Relaxed structures from a DFT study of the etch step *AlF + *F → AlF2(g) (the Al is an adatom, and takes F from the terrace) on Al(111) with 3.6 F per nm² on its terrace

They can include metastable forms and reference structures, such as a clean host or a free molecule. Learned potentials proposed many of the starting structures, and made any amorphous part.

A slab (Al65F5), relaxed in r2SCAN+rVV10 with the first 32 atoms held:
70
Lattice="11.281 0 0 -5.6405 9.7696 0 0 0 22.5" pbc="T T F"
Al 0 1.628 6
Al 2.82 1.628 6
Al 5.641 1.628 6
Al 8.461 1.628 6
Al -1.41 4.071 6
Al 1.41 4.071 6
Al 4.23 4.071 6
Al 7.051 4.071 6
Al -2.82 6.513 6
Al 0 6.513 6
Al 2.82 6.513 6
Al 5.641 6.513 6
Al -4.23 8.956 6
Al -1.41 8.956 6
Al 1.41 8.956 6
Al 4.23 8.956 6
Al 1.41 0.814 8.303
Al 4.23 0.814 8.303
Al 7.051 0.814 8.303
Al 9.871 0.814 8.303
Al 0 3.257 8.303
Al 2.82 3.257 8.303
Al 5.64 3.257 8.303
Al 8.461 3.257 8.303
Al -1.41 5.699 8.303
Al 1.41 5.699 8.303
Al 4.23 5.699 8.303
Al 7.051 5.699 8.303
Al -2.82 8.141 8.303
Al 0 8.141 8.303
Al 2.82 8.141 8.303
Al 5.641 8.141 8.303
Al 4.19 2.403 10.54
Al 7.049 2.46 10.485
Al 7.047 7.259 10.514
Al 1.432 7.362 10.543
Al 8.504 0.017 10.576
Al -1.351 2.457 10.563
Al -2.78 4.877 10.648
Al 0.014 4.891 10.605
Al 5.601 4.881 10.572
Al -1.422 7.305 10.563
Al 4.241 7.327 10.608
Al -0.026 9.753 10.575
Al 0.005 0.039 10.652
Al 2.824 0.006 10.677
Al 2.822 4.899 10.658
Al 1.43 2.43 10.796
Al 5.712 1.646 12.728
Al 8.415 1.775 12.724
Al -4.266 8.646 12.718
Al 6.961 4.057 12.768
Al 0.077 6.672 12.77
Al 4.228 3.861 12.861
Al 2.791 6.76 12.895
Al 1.432 9.096 12.865
Al -1.328 4.054 13.002
Al 1.452 4.287 13.008
Al -2.854 6.394 12.995
Al 5.511 6.373 13.046
Al -1.44 8.855 12.963
Al 4.268 9.016 12.962
Al 2.849 1.505 13.175
Al 0.016 1.706 13.207
F 3.683 0.249 14.322
F 10.441 0.438 14.307
F -2.005 5.257 14.276
F 1.456 1.541 14.376
Al 3.367 5.216 14.872
F 3.434 5.209 16.523

A slab (Al65F5), relaxed in r2SCAN+rVV10 with the first 32 atoms held:
70
Lattice="11.281 0 0 -5.6405 9.7696 0 0 0 22.5" pbc="T T F"
Al 0 1.628 6
Al 2.82 1.628 6
Al 5.641 1.628 6
Al 8.461 1.628 6
Al -1.41 4.071 6
Al 1.41 4.071 6
Al 4.23 4.071 6
Al 7.051 4.071 6
Al -2.82 6.513 6
Al 0 6.513 6
Al 2.82 6.513 6
Al 5.641 6.513 6
Al -4.23 8.956 6
Al -1.41 8.956 6
Al 1.41 8.956 6
Al 4.23 8.956 6
Al 1.41 0.814 8.303
Al 4.23 0.814 8.303
Al 7.051 0.814 8.303
Al 9.871 0.814 8.303
Al 0 3.257 8.303
Al 2.82 3.257 8.303
Al 5.64 3.257 8.303
Al 8.461 3.257 8.303
Al -1.41 5.699 8.303
Al 1.41 5.699 8.303
Al 4.23 5.699 8.303
Al 7.051 5.699 8.303
Al -2.82 8.141 8.303
Al 0 8.141 8.303
Al 2.82 8.141 8.303
Al 5.641 8.141 8.303
Al 11.258 0.036 10.527
Al -1.375 2.471 10.54
Al 7.082 2.47 10.515
Al 0.031 4.902 10.543
Al 1.405 7.374 10.544
Al 4.219 2.394 10.574
Al -2.807 4.909 10.57
Al 2.85 4.851 10.597
Al 5.64 4.89 10.615
Al 7.057 7.288 10.555
Al 4.252 7.355 10.608
Al -0.022 9.758 10.584
Al 1.442 2.43 10.687
Al -1.44 7.358 10.662
Al 2.814 9.766 10.654
Al 2.825 0.001 10.762
Al 2.779 6.529 12.717
Al -4.541 8.794 12.688
Al 5.837 1.647 12.766
Al 8.542 1.79 12.788
Al 0.047 6.542 12.793
Al 4.33 3.851 12.879
Al 7.103 4.116 12.885
Al -1.33 4.157 12.86
Al 1.457 4.165 12.9
Al -0.049 1.668 12.963
Al 5.509 6.395 13.044
Al -2.88 6.476 12.965
Al 1.337 8.981 13.02
Al 4.103 9.03 13.021
Al 2.761 1.59 13.153
Al -1.423 8.892 13.17
F 3.608 0.438 14.33
F 1.265 1.526 14.296
F -2.306 7.655 14.292
F 2.701 8.996 14.326
Al 3.255 5.137 14.836
F 3.237 5.242 16.484

A slab (Al65F5), relaxed in r2SCAN+rVV10 with the first 32 atoms held:
70
Lattice="11.281 0 0 -5.6405 9.7696 0 0 0 22.5" pbc="T T F"
Al 0 1.628 6
Al 2.82 1.628 6
Al 5.641 1.628 6
Al 8.461 1.628 6
Al -1.41 4.071 6
Al 1.41 4.071 6
Al 4.23 4.071 6
Al 7.051 4.071 6
Al -2.82 6.513 6
Al 0 6.513 6
Al 2.82 6.513 6
Al 5.641 6.513 6
Al -4.23 8.956 6
Al -1.41 8.956 6
Al 1.41 8.956 6
Al 4.23 8.956 6
Al 1.41 0.814 8.303
Al 4.23 0.814 8.303
Al 7.051 0.814 8.303
Al 9.871 0.814 8.303
Al 0 3.257 8.303
Al 2.82 3.257 8.303
Al 5.64 3.257 8.303
Al 8.461 3.257 8.303
Al -1.41 5.699 8.303
Al 1.41 5.699 8.303
Al 4.23 5.699 8.303
Al 7.051 5.699 8.303
Al -2.82 8.141 8.303
Al 0 8.141 8.303
Al 2.82 8.141 8.303
Al 5.641 8.141 8.303
Al 0.002 0.025 10.542
Al -1.368 2.449 10.542
Al 7.093 2.457 10.527
Al 0.053 4.891 10.524
Al 7.057 7.249 10.547
Al 1.396 7.359 10.544
Al 8.461 0.018 10.58
Al 4.228 2.398 10.575
Al -2.807 4.896 10.649
Al 2.87 4.899 10.644
Al 5.667 4.871 10.621
Al -1.457 7.345 10.645
Al 4.213 7.338 10.581
Al -0.034 9.758 10.589
Al 1.462 2.431 10.691
Al -2.801 9.76 10.753
Al -4.465 8.726 12.687
Al 5.825 1.656 12.779
Al -1.224 4.058 12.793
Al -0.001 6.506 12.77
Al 0.001 1.636 12.944
Al 8.546 1.689 12.867
Al 4.358 3.85 12.897
Al 7.132 4.036 12.942
Al 1.55 4.207 12.926
Al 5.344 6.457 12.91
Al 2.679 6.733 12.868
Al 1.325 9.02 12.905
Al 4.149 9.049 12.874
Al 2.803 1.577 13.142
Al -2.807 6.441 13.1
Al -1.442 8.871 13.18
F 3.636 0.431 14.341
F 1.297 1.499 14.272
F 7.656 5.272 14.286
F -2.245 7.636 14.389
Al 3.412 5.259 14.837
F 3.476 5.27 16.486

A slab (Al64F3), relaxed in r2SCAN+rVV10 with the first 32 atoms held:
67
Lattice="11.281 0 0 -5.6405 9.7696 0 0 0 22.5" pbc="T T F"
Al 0 1.628 6
Al 2.82 1.628 6
Al 5.641 1.628 6
Al 8.461 1.628 6
Al -1.41 4.071 6
Al 1.41 4.071 6
Al 4.23 4.071 6
Al 7.051 4.071 6
Al -2.82 6.513 6
Al 0 6.513 6
Al 2.82 6.513 6
Al 5.641 6.513 6
Al -4.23 8.956 6
Al -1.41 8.956 6
Al 1.41 8.956 6
Al 4.23 8.956 6
Al 1.41 0.814 8.303
Al 4.23 0.814 8.303
Al 7.051 0.814 8.303
Al 9.871 0.814 8.303
Al 0 3.257 8.303
Al 2.82 3.257 8.303
Al 5.64 3.257 8.303
Al 8.461 3.257 8.303
Al -1.41 5.699 8.303
Al 1.41 5.699 8.303
Al 4.23 5.699 8.303
Al 7.051 5.699 8.303
Al -2.82 8.141 8.303
Al 0 8.141 8.303
Al 2.82 8.141 8.303
Al 5.641 8.141 8.303
Al 11.252 0.031 10.531
Al 0.009 4.89 10.538
Al 7.063 7.286 10.531
Al 5.61 0.001 10.604
Al 8.45 0.015 10.6
Al 4.216 2.416 10.603
Al -1.406 2.451 10.577
Al 7.074 2.457 10.553
Al -2.812 4.885 10.577
Al 2.842 4.883 10.571
Al 5.648 4.868 10.6
Al 1.42 7.347 10.573
Al 4.236 7.331 10.593
Al 2.836 0.01 10.727
Al 1.421 2.414 10.657
Al -1.429 7.35 10.656
Al -4.456 8.826 12.654
Al 5.777 1.707 12.802
Al 1.444 4.15 12.812
Al 0.087 6.499 12.814
Al 8.504 1.657 12.907
Al 4.222 4.015 12.928
Al -1.361 4.098 12.879
Al 7.096 4.095 12.907
Al 5.619 6.429 12.904
Al 2.854 6.53 12.898
Al 1.359 8.975 12.93
Al 4.145 8.977 12.905
Al -0.053 1.657 12.962
Al -2.821 6.453 12.96
Al 2.773 1.646 13.147
Al -1.414 8.907 13.144
F 3.613 0.456 14.312
F 1.266 1.528 14.288
F -2.27 7.658 14.283

A slab (Al64F3), relaxed in r2SCAN+rVV10 with the first 32 atoms held:
67
Lattice="11.281 0 0 -5.6405 9.7696 0 0 0 22.5" pbc="T T F"
Al 0 1.628 6
Al 2.82 1.628 6
Al 5.641 1.628 6
Al 8.461 1.628 6
Al -1.41 4.071 6
Al 1.41 4.071 6
Al 4.23 4.071 6
Al 7.051 4.071 6
Al -2.82 6.513 6
Al 0 6.513 6
Al 2.82 6.513 6
Al 5.641 6.513 6
Al -4.23 8.956 6
Al -1.41 8.956 6
Al 1.41 8.956 6
Al 4.23 8.956 6
Al 1.41 0.814 8.303
Al 4.23 0.814 8.303
Al 7.051 0.814 8.303
Al 9.871 0.814 8.303
Al 0 3.257 8.303
Al 2.82 3.257 8.303
Al 5.64 3.257 8.303
Al 8.461 3.257 8.303
Al -1.41 5.699 8.303
Al 1.41 5.699 8.303
Al 4.23 5.699 8.303
Al 7.051 5.699 8.303
Al -2.82 8.141 8.303
Al 0 8.141 8.303
Al 2.82 8.141 8.303
Al 5.641 8.141 8.303
Al 5.666 0.041 10.514
Al 8.472 0.017 10.56
Al 1.403 2.41 10.558
Al 9.871 2.427 10.555
Al 4.227 2.458 10.591
Al 7.059 2.475 10.588
Al -2.817 4.921 10.601
Al -0.011 4.928 10.612
Al 2.79 4.901 10.599
Al 5.63 4.889 10.593
Al 4.203 7.325 10.564
Al -2.83 9.756 10.578
Al 5.637 9.755 10.571
Al -4.216 7.331 10.671
Al -1.441 7.311 10.701
Al 1.389 7.315 10.655
Al -1.236 9.146 12.749
Al -1.39 3.94 12.797
Al 1.372 3.904 12.797
Al 5.518 6.464 12.849
Al 1.45 9.089 12.81
Al -0.009 1.533 12.896
Al 2.823 1.584 12.892
Al 8.474 1.639 12.889
Al 5.683 1.762 12.903
Al 4.168 4.077 12.914
Al 7.072 4.143 12.938
Al 4.207 8.921 12.893
Al 2.772 6.535 12.985
Al -4.28 8.959 12.95
Al -0.027 6.619 13.096
Al -2.859 6.508 13.175
F 1.37 6.414 14.301
F -3.475 7.911 14.27
F -1.375 6.431 14.353

A slab (Al64F3), relaxed in r2SCAN+rVV10 with the first 32 atoms held:
67
Lattice="11.281 0 0 -5.6405 9.7696 0 0 0 22.5" pbc="T T F"
Al 0 1.628 6
Al 2.82 1.628 6
Al 5.641 1.628 6
Al 8.461 1.628 6
Al -1.41 4.071 6
Al 1.41 4.071 6
Al 4.23 4.071 6
Al 7.051 4.071 6
Al -2.82 6.513 6
Al 0 6.513 6
Al 2.82 6.513 6
Al 5.641 6.513 6
Al -4.23 8.956 6
Al -1.41 8.956 6
Al 1.41 8.956 6
Al 4.23 8.956 6
Al 1.41 0.814 8.303
Al 4.23 0.814 8.303
Al 7.051 0.814 8.303
Al 9.871 0.814 8.303
Al 0 3.257 8.303
Al 2.82 3.257 8.303
Al 5.64 3.257 8.303
Al 8.461 3.257 8.303
Al -1.41 5.699 8.303
Al 1.41 5.699 8.303
Al 4.23 5.699 8.303
Al 7.051 5.699 8.303
Al -2.82 8.141 8.303
Al 0 8.141 8.303
Al 2.82 8.141 8.303
Al 5.641 8.141 8.303
Al 7.06 2.449 10.526
Al 2.844 4.9 10.549
Al 7.036 7.288 10.535
Al -0.01 0.023 10.58
Al 4.195 2.426 10.59
Al -2.817 4.881 10.572
Al -0.01 4.878 10.581
Al 5.638 4.871 10.588
Al -1.422 7.327 10.593
Al 1.399 7.332 10.601
Al 4.226 7.323 10.591
Al -0.045 9.763 10.595
Al 2.81 9.758 10.573
Al 2.802 0.03 10.685
Al 1.383 2.421 10.72
Al -1.39 2.455 10.651
Al 8.413 1.583 12.806
Al 5.736 1.713 12.771
Al 1.553 4.254 12.773
Al -4.326 8.754 12.751
Al 4.258 4.037 12.92
Al -1.426 4.129 12.947
Al 7.089 4.079 12.878
Al 5.611 6.432 12.898
Al -2.814 6.485 12.91
Al -0.019 6.538 12.918
Al 2.859 6.599 12.916
Al 1.36 8.968 12.898
Al 4.217 8.998 12.922
Al -1.465 8.918 12.976
Al -0.078 1.642 13.142
Al 2.811 1.675 13.143
F 3.662 0.411 14.269
F 1.357 1.517 14.308
F -0.69 3.05 14.27

A slab (Al64F3), relaxed in r2SCAN+rVV10 with the first 32 atoms held:
67
Lattice="11.281 0 0 -5.6405 9.7696 0 0 0 22.5" pbc="T T F"
Al 0 1.628 6
Al 2.82 1.628 6
Al 5.641 1.628 6
Al 8.461 1.628 6
Al -1.41 4.071 6
Al 1.41 4.071 6
Al 4.23 4.071 6
Al 7.051 4.071 6
Al -2.82 6.513 6
Al 0 6.513 6
Al 2.82 6.513 6
Al 5.641 6.513 6
Al -4.23 8.956 6
Al -1.41 8.956 6
Al 1.41 8.956 6
Al 4.23 8.956 6
Al 1.41 0.814 8.303
Al 4.23 0.814 8.303
Al 7.051 0.814 8.303
Al 9.871 0.814 8.303
Al 0 3.257 8.303
Al 2.82 3.257 8.303
Al 5.64 3.257 8.303
Al 8.461 3.257 8.303
Al -1.41 5.699 8.303
Al 1.41 5.699 8.303
Al 4.23 5.699 8.303
Al 7.051 5.699 8.303
Al -2.82 8.141 8.303
Al 0 8.141 8.303
Al 2.82 8.141 8.303
Al 5.641 8.141 8.303
Al 5.598 0.007 10.523
Al 11.232 0.012 10.54
Al 1.442 7.304 10.547
Al 1.444 2.446 10.555
Al 4.237 2.434 10.607
Al 7.053 2.427 10.587
Al 9.851 2.419 10.596
Al -2.805 4.867 10.594
Al 0.024 4.854 10.572
Al 2.855 4.875 10.584
Al 5.664 4.864 10.583
Al -4.206 7.321 10.589
Al -1.426 7.325 10.649
Al -2.831 9.756 10.595
Al 4.23 7.342 10.673
Al 2.838 9.749 10.687
Al 1.169 8.958 12.726
Al 0.098 1.757 12.785
Al 0.108 6.427 12.808
Al 5.765 6.461 12.842
Al -4.457 9.049 12.803
Al 2.84 1.614 12.911
Al 5.611 1.631 12.921
Al 7.096 4.034 12.939
Al -1.382 4.056 12.918
Al 1.499 4.074 12.916
Al 4.292 4.068 12.921
Al 8.396 1.626 12.977
Al -2.768 6.448 12.98
Al 2.873 6.449 12.973
Al -1.508 8.971 12.964
Al 4.149 8.942 13.152
F -2.243 7.773 14.23
F 9.172 0.525 14.296
F 3.36 7.685 14.301

A slab (Al64F3), relaxed in r2SCAN+rVV10 with the first 32 atoms held:
67
Lattice="11.281 0 0 -5.6405 9.7696 0 0 0 22.5" pbc="T T F"
Al 0 1.628 6
Al 2.82 1.628 6
Al 5.641 1.628 6
Al 8.461 1.628 6
Al -1.41 4.071 6
Al 1.41 4.071 6
Al 4.23 4.071 6
Al 7.051 4.071 6
Al -2.82 6.513 6
Al 0 6.513 6
Al 2.82 6.513 6
Al 5.641 6.513 6
Al -4.23 8.956 6
Al -1.41 8.956 6
Al 1.41 8.956 6
Al 4.23 8.956 6
Al 1.41 0.814 8.303
Al 4.23 0.814 8.303
Al 7.051 0.814 8.303
Al 9.871 0.814 8.303
Al 0 3.257 8.303
Al 2.82 3.257 8.303
Al 5.64 3.257 8.303
Al 8.461 3.257 8.303
Al -1.41 5.699 8.303
Al 1.41 5.699 8.303
Al 4.23 5.699 8.303
Al 7.051 5.699 8.303
Al -2.82 8.141 8.303
Al 0 8.141 8.303
Al 2.82 8.141 8.303
Al 5.641 8.141 8.303
Al 8.468 4.836 10.513
Al 8.496 0.011 10.553
Al -1.379 2.429 10.586
Al 7.062 2.406 10.562
Al 1.416 2.46 10.582
Al 4.234 2.453 10.577
Al 0.001 4.895 10.588
Al 2.827 4.905 10.608
Al 5.624 4.889 10.649
Al -4.236 7.336 10.565
Al 4.237 7.324 10.606
Al 1.356 7.352 10.557
Al -5.626 9.765 10.597
Al -0.031 9.757 10.595
Al -1.427 7.362 10.684
Al -2.819 9.755 10.676
Al -2.922 6.274 12.739
Al 7.11 3.91 12.807
Al 2.639 6.644 12.802
Al 1.513 9.105 12.783
Al 0.061 1.636 12.913
Al 5.613 1.614 12.927
Al 8.552 1.621 12.896
Al 2.833 1.765 12.856
Al -1.356 4.027 12.908
Al 1.42 4.145 12.926
Al 4.277 8.946 12.92
Al 4.258 4.086 12.978
Al -0.112 6.489 12.97
Al 5.647 6.536 12.965
Al -4.273 8.96 12.976
Al -1.446 9.022 13.144
F 4.859 5.384 14.236
F -0.607 7.768 14.26
F -2.946 8.835 14.278

A slab (Al64F3), relaxed in r2SCAN+rVV10 with the first 32 atoms held:
67
Lattice="11.281 0 0 -5.6405 9.7696 0 0 0 22.5" pbc="T T F"
Al 0 1.628 6
Al 2.82 1.628 6
Al 5.641 1.628 6
Al 8.461 1.628 6
Al -1.41 4.071 6
Al 1.41 4.071 6
Al 4.23 4.071 6
Al 7.051 4.071 6
Al -2.82 6.513 6
Al 0 6.513 6
Al 2.82 6.513 6
Al 5.641 6.513 6
Al -4.23 8.956 6
Al -1.41 8.956 6
Al 1.41 8.956 6
Al 4.23 8.956 6
Al 1.41 0.814 8.303
Al 4.23 0.814 8.303
Al 7.051 0.814 8.303
Al 9.871 0.814 8.303
Al 0 3.257 8.303
Al 2.82 3.257 8.303
Al 5.64 3.257 8.303
Al 8.461 3.257 8.303
Al -1.41 5.699 8.303
Al 1.41 5.699 8.303
Al 4.23 5.699 8.303
Al 7.051 5.699 8.303
Al -2.82 8.141 8.303
Al 0 8.141 8.303
Al 2.82 8.141 8.303
Al 5.641 8.141 8.303
Al 5.687 4.902 10.514
Al 2.816 0.033 10.594
Al 5.592 0.034 10.556
Al 7.043 2.436 10.589
Al 9.858 2.429 10.582
Al -2.793 4.864 10.586
Al 0.011 4.875 10.597
Al 2.81 4.885 10.565
Al -4.193 7.335 10.562
Al -1.402 7.292 10.553
Al 1.417 7.323 10.606
Al 4.219 7.339 10.648
Al 2.806 9.753 10.609
Al 5.633 9.762 10.578
Al 1.424 2.449 10.676
Al 4.191 2.44 10.685
Al 4.386 4.28 12.74
Al 5.809 6.544 12.807
Al -1.489 8.793 12.783
Al 1.205 9.049 12.803
Al -0.112 1.551 12.857
Al 8.401 1.584 12.926
Al -1.386 4.016 12.913
Al 7.116 4.047 12.908
Al -2.769 6.44 12.896
Al 0.031 6.48 12.919
Al -4.232 8.988 12.926
Al 5.604 1.738 12.973
Al 1.384 4.106 12.976
Al 2.803 6.496 12.964
Al 4.231 8.925 12.979
Al 2.746 1.625 13.144
F 3.407 7.756 14.235
F 4.251 1.521 14.263
F 2.157 3.018 14.277

A slab (Al65F5), relaxed in r2SCAN+rVV10 with the first 32 atoms held:
70
Lattice="11.281 0 0 -5.6405 9.7696 0 0 0 22.5" pbc="T T F"
Al 0 1.628 6
Al 2.82 1.628 6
Al 5.641 1.628 6
Al 8.461 1.628 6
Al -1.41 4.071 6
Al 1.41 4.071 6
Al 4.23 4.071 6
Al 7.051 4.071 6
Al -2.82 6.513 6
Al 0 6.513 6
Al 2.82 6.513 6
Al 5.641 6.513 6
Al -4.23 8.956 6
Al -1.41 8.956 6
Al 1.41 8.956 6
Al 4.23 8.956 6
Al 1.41 0.814 8.303
Al 4.23 0.814 8.303
Al 7.051 0.814 8.303
Al 9.871 0.814 8.303
Al 0 3.257 8.303
Al 2.82 3.257 8.303
Al 5.64 3.257 8.303
Al 8.461 3.257 8.303
Al -1.41 5.699 8.303
Al 1.41 5.699 8.303
Al 4.23 5.699 8.303
Al 7.051 5.699 8.303
Al -2.82 8.141 8.303
Al 0 8.141 8.303
Al 2.82 8.141 8.303
Al 5.641 8.141 8.303
Al 8.482 0.001 10.541
Al 11.274 0.007 10.545
Al 7.025 2.421 10.549
Al 1.383 2.475 10.549
Al 1.464 7.329 10.508
Al 4.23 2.412 10.603
Al 9.854 2.455 10.555
Al -0.001 4.879 10.582
Al 5.619 4.874 10.592
Al -4.205 7.313 10.6
Al 4.252 7.304 10.592
Al -2.792 9.732 10.603
Al -0.027 9.758 10.638
Al -2.813 4.905 10.665
Al 2.815 4.872 10.706
Al -1.451 7.309 10.697
Al 0.241 6.58 12.721
Al 2.662 1.655 12.765
Al 6.957 3.988 12.834
Al 1.534 8.949 12.776
Al -4.339 9.038 12.783
Al 8.421 1.632 12.863
Al -0.092 1.67 12.855
Al -1.457 4.027 12.929
Al 5.724 6.51 12.933
Al 4.247 8.992 12.874
Al 5.652 1.555 12.972
Al 4.248 3.96 12.969
Al 2.955 6.579 12.981
Al 1.307 4.058 13.084
Al -1.342 8.884 13.086
Al -2.846 6.48 13.175
F 4.832 0.416 14.291
F -1.943 5.251 14.261
F -2.188 7.815 14.338
F 1.513 4.2 14.972
Al 3.103 5.025 15.092
F 3.466 5.182 16.689

A slab (Al65F5), relaxed in r2SCAN+rVV10 with the first 32 atoms held:
70
Lattice="11.281 0 0 -5.6405 9.7696 0 0 0 22.5" pbc="T T F"
Al 0 1.628 6
Al 2.82 1.628 6
Al 5.641 1.628 6
Al 8.461 1.628 6
Al -1.41 4.071 6
Al 1.41 4.071 6
Al 4.23 4.071 6
Al 7.051 4.071 6
Al -2.82 6.513 6
Al 0 6.513 6
Al 2.82 6.513 6
Al 5.641 6.513 6
Al -4.23 8.956 6
Al -1.41 8.956 6
Al 1.41 8.956 6
Al 4.23 8.956 6
Al 1.41 0.814 8.303
Al 4.23 0.814 8.303
Al 7.051 0.814 8.303
Al 9.871 0.814 8.303
Al 0 3.257 8.303
Al 2.82 3.257 8.303
Al 5.64 3.257 8.303
Al 8.461 3.257 8.303
Al -1.41 5.699 8.303
Al 1.41 5.699 8.303
Al 4.23 5.699 8.303
Al 7.051 5.699 8.303
Al -2.82 8.141 8.303
Al 0 8.141 8.303
Al 2.82 8.141 8.303
Al 5.641 8.141 8.303
Al 7.079 2.471 10.515
Al -2.817 4.916 10.54
Al 0.009 4.876 10.516
Al 8.447 0.013 10.574
Al 11.253 0.018 10.563
Al 1.413 2.438 10.571
Al 4.227 2.44 10.583
Al 9.881 2.423 10.625
Al 5.622 4.908 10.632
Al 4.212 7.27 10.585
Al 7.022 7.325 10.581
Al -1.411 7.383 10.575
Al 1.402 7.361 10.595
Al 2.841 0.011 10.68
Al 2.818 4.881 10.666
Al -0.03 9.764 10.695
Al 5.825 1.791 12.742
Al -1.409 4.138 12.76
Al -0.027 6.405 12.761
Al 4.16 8.792 12.77
Al -4.364 8.944 12.814
Al 1.39 4.006 12.918
Al 7.148 4.14 12.857
Al -2.791 6.602 12.883
Al 0.008 1.625 12.964
Al 2.756 1.628 12.987
Al 8.506 1.654 12.961
Al 4.224 3.981 12.953
Al 2.681 6.504 12.957
Al 1.411 9.036 12.976
Al 5.719 6.49 13.101
Al -1.436 8.974 13.162
F 9.899 1.538 14.249
F 3.569 0.564 14.288
F 0.064 8.872 14.29
F 5.45 6.413 14.987
Al 3.9 5.513 15.068
F 3.533 5.293 16.657

A slab (Al65F5), relaxed in r2SCAN+rVV10 with the first 32 atoms held:
70
Lattice="11.281 0 0 -5.6405 9.7696 0 0 0 22.5" pbc="T T F"
Al 0 1.628 6
Al 2.82 1.628 6
Al 5.641 1.628 6
Al 8.461 1.628 6
Al -1.41 4.071 6
Al 1.41 4.071 6
Al 4.23 4.071 6
Al 7.051 4.071 6
Al -2.82 6.513 6
Al 0 6.513 6
Al 2.82 6.513 6
Al 5.641 6.513 6
Al -4.23 8.956 6
Al -1.41 8.956 6
Al 1.41 8.956 6
Al 4.23 8.956 6
Al 1.41 0.814 8.303
Al 4.23 0.814 8.303
Al 7.051 0.814 8.303
Al 9.871 0.814 8.303
Al 0 3.257 8.303
Al 2.82 3.257 8.303
Al 5.64 3.257 8.303
Al 8.461 3.257 8.303
Al -1.41 5.699 8.303
Al 1.41 5.699 8.303
Al 4.23 5.699 8.303
Al 7.051 5.699 8.303
Al -2.82 8.141 8.303
Al 0 8.141 8.303
Al 2.82 8.141 8.303
Al 5.641 8.141 8.303
Al 2.788 0 10.537
Al 4.209 2.448 10.534
Al 0.043 4.906 10.546
Al -0.005 0.01 10.561
Al 9.851 2.433 10.59
Al 1.399 2.457 10.579
Al 2.851 4.872 10.619
Al 5.65 4.882 10.62
Al 8.471 4.858 10.594
Al -1.387 7.313 10.581
Al 4.26 7.294 10.555
Al 7.048 7.296 10.6
Al 0.019 9.734 10.562
Al 8.429 0.009 10.666
Al 7.08 2.419 10.675
Al 1.405 7.352 10.663
Al 5.448 1.564 12.723
Al -1.246 4.151 12.788
Al 2.91 6.499 12.823
Al 4.307 8.893 12.792
Al -1.561 8.996 12.761
Al -0.063 1.645 12.897
Al 2.703 1.64 12.874
Al 4.249 3.972 12.946
Al 7.056 4.037 12.949
Al 1.462 4.102 12.916
Al -2.758 6.475 12.886
Al -4.266 8.967 12.861
Al 0.043 6.529 12.985
Al 5.779 6.508 13.129
Al 1.43 8.935 13.097
Al 8.478 1.583 13.169
F 7.819 2.944 14.275
F 0.589 7.794 14.306
F 7.663 0.363 14.372
Al 3.931 5.495 15.05
F 5.482 6.398 15.014
F 3.46 5.378 16.622
